Relaxed surfaces of Nb4GaC2 (Cmcm)

Miller indices refer to the conventional cell with roughly a = 3.3 Å, b = 10.6 Å, c = 11.2 Å. A slab's termination, or an adsorbate's site, needn't be the most stable one. Unless it was free, the lattice is the bulk crystal's, which may come from another functional.

A (130) slab (12 C, 6 Ga and 24 Nb atoms), relaxed in RPBE:
42
Lattice="7.2936 0 0 0 11.2905 0 0 0 21.1943" pbc="T T F"
Ga 6.946 8.468 7.138
Nb 2.255 8.468 7.762
Nb 4.803 6.866 7.857
Nb 4.803 10.07 7.857
C 2.671 6.329 7.978
C 2.671 10.607 7.978
C 5.587 0.722 8.283
C 5.587 4.923 8.283
Nb 0.456 5.739 8.344
Nb 0.456 11.197 8.344
Ga 1.325 2.823 8.447
Nb 3.479 1.195 8.728
Nb 3.479 4.45 8.728
Nb 6.017 2.823 8.756
Ga 4.686 8.468 9.917
Nb 7.281 8.468 9.929
Nb 2.569 6.9 10.204
Nb 2.569 10.036 10.204
C 0.415 6.364 10.38
C 0.415 10.572 10.38
Nb 5.521 0 10.597
Nb 5.521 5.645 10.597
C 3.334 0.719 10.814
C 3.334 4.927 10.814
Nb 1.18 1.255 10.991
Nb 1.18 4.39 10.991
Nb 3.761 2.823 11.265
Ga 6.356 2.823 11.277
Nb 5.026 8.468 12.438
Nb 0.27 6.841 12.466
Nb 0.27 10.095 12.466
Ga 2.424 8.468 12.747
Nb 3.293 0.094 12.851
Nb 3.293 5.551 12.851
C 5.456 6.367 12.911
C 5.456 10.568 12.911
C 1.078 0.684 13.217
C 1.078 4.961 13.217
Nb 6.239 1.221 13.337
Nb 6.239 4.424 13.337
Nb 1.493 2.823 13.432
Ga 4.096 2.823 14.056

A (130) slab with H added as an adsorbate (12 C, 6 Ga, 1 H and 24 Nb atoms), relaxed in RPBE with the first 22 atoms held:
43
Lattice="7.2936 0 0 0 11.2905 0 0 0 21.1943" pbc="T T F"
Ga 6.946 8.468 5.888
Nb 2.255 8.468 6.512
Nb 4.803 6.866 6.607
Nb 4.803 10.07 6.607
C 2.671 6.329 6.728
C 2.671 10.607 6.728
C 5.587 0.722 7.033
C 5.587 4.923 7.033
Nb 0.456 5.739 7.094
Nb 0.456 11.197 7.094
Ga 1.325 2.823 7.197
Nb 3.479 1.195 7.478
Nb 6.017 2.823 7.506
Nb 3.479 4.45 7.478
Ga 4.686 8.468 8.667
Nb 7.281 8.468 8.679
Nb 2.569 6.9 8.954
Nb 2.569 10.036 8.954
C 0.415 6.364 9.13
C 0.415 10.572 9.13
Nb 5.521 0 9.347
Nb 5.521 5.645 9.347
C 3.331 0.719 9.561
C 3.331 4.926 9.561
Nb 1.176 1.26 9.742
Nb 1.176 4.385 9.742
Nb 3.771 2.823 9.979
Ga 6.353 2.823 10.036
Nb 0.263 6.837 11.218
Nb 5.017 8.468 11.188
Nb 0.263 10.098 11.218
Ga 2.415 8.468 11.497
Nb 3.303 0.128 11.6
Nb 3.303 5.517 11.6
C 5.45 6.369 11.647
C 5.45 10.567 11.647
C 1.088 0.672 11.955
C 1.089 4.973 11.955
Nb 6.241 1.228 12.113
Nb 6.241 4.417 12.113
Nb 1.441 2.823 12.216
Ga 4.04 2.823 12.725
H 6.986 2.823 13.212

A (130) slab with H added as an adsorbate (12 C, 6 Ga, 1 H and 24 Nb atoms), relaxed in RPBE with the first 22 atoms held:
43
Lattice="7.2936 0 0 0 11.2905 0 0 0 21.1943" pbc="T T F"
Ga 6.946 8.468 5.888
Nb 2.255 8.468 6.512
Nb 4.803 6.866 6.607
Nb 4.803 10.07 6.607
C 2.671 6.329 6.728
C 2.671 10.607 6.728
C 5.587 0.722 7.033
C 5.587 4.923 7.033
Nb 0.456 5.739 7.094
Nb 0.456 11.197 7.094
Ga 1.325 2.823 7.197
Nb 3.479 1.195 7.478
Nb 6.017 2.823 7.506
Nb 3.479 4.45 7.478
Ga 4.686 8.468 8.667
Nb 7.281 8.468 8.679
Nb 2.569 6.9 8.954
Nb 2.569 10.036 8.954
C 0.415 6.364 9.13
C 0.415 10.572 9.13
Nb 5.521 0 9.347
Nb 5.521 5.645 9.347
C 3.336 0.721 9.557
C 3.336 4.925 9.557
Nb 1.181 1.269 9.724
Nb 1.181 4.377 9.724
Nb 3.756 2.823 10.015
Ga 6.346 2.823 10.012
Nb 0.26 6.839 11.233
Nb 5.048 8.468 11.189
Nb 0.26 10.098 11.233
Ga 2.442 8.468 11.463
Nb 3.284 0.084 11.581
Nb 3.283 5.562 11.581
C 5.427 6.322 11.633
C 5.428 10.615 11.633
C 1.068 0.705 11.946
C 1.068 4.941 11.946
Nb 6.237 1.241 12.077
Nb 6.237 4.405 12.076
H 6.845 8.469 12.097
Nb 1.508 2.823 12.198
Ga 4.094 2.822 12.817

A (130) slab with Cl added as an adsorbate (12 C, 1 Cl, 6 Ga and 24 Nb atoms), relaxed in RPBE with the first 22 atoms held:
43
Lattice="7.2936 0 0 0 11.2905 0 0 0 21.1943" pbc="T T F"
Ga 6.946 8.468 5.888
Nb 2.255 8.468 6.512
Nb 4.803 6.866 6.607
Nb 4.803 10.07 6.607
C 2.671 6.329 6.728
C 2.671 10.607 6.728
C 5.587 0.722 7.033
C 5.587 4.923 7.033
Nb 0.456 5.739 7.094
Nb 0.456 11.197 7.094
Ga 1.325 2.823 7.197
Nb 3.479 1.195 7.478
Nb 6.017 2.823 7.506
Nb 3.479 4.45 7.478
Ga 4.686 8.468 8.667
Nb 7.281 8.468 8.679
Nb 2.569 6.9 8.954
Nb 2.569 10.036 8.954
C 0.415 6.364 9.13
C 0.415 10.572 9.13
Nb 5.521 0 9.347
Nb 5.521 5.645 9.347
C 3.327 0.719 9.557
C 3.327 4.926 9.557
Nb 1.17 1.265 9.736
Nb 1.17 4.381 9.736
Nb 3.768 2.823 9.966
Ga 6.352 2.823 10.078
Nb 0.266 6.835 11.211
Nb 5.024 8.468 11.194
Nb 0.266 10.1 11.211
Ga 2.419 8.468 11.487
Nb 3.3 0.142 11.595
Nb 3.3 5.503 11.595
C 5.456 6.359 11.646
C 5.456 10.577 11.646
C 1.1 0.66 11.932
C 1.1 4.985 11.932
Nb 6.243 1.206 12.17
Nb 1.42 2.823 12.223
Nb 6.243 4.439 12.17
Ga 3.992 2.823 12.684
Cl 7.029 2.823 14.155
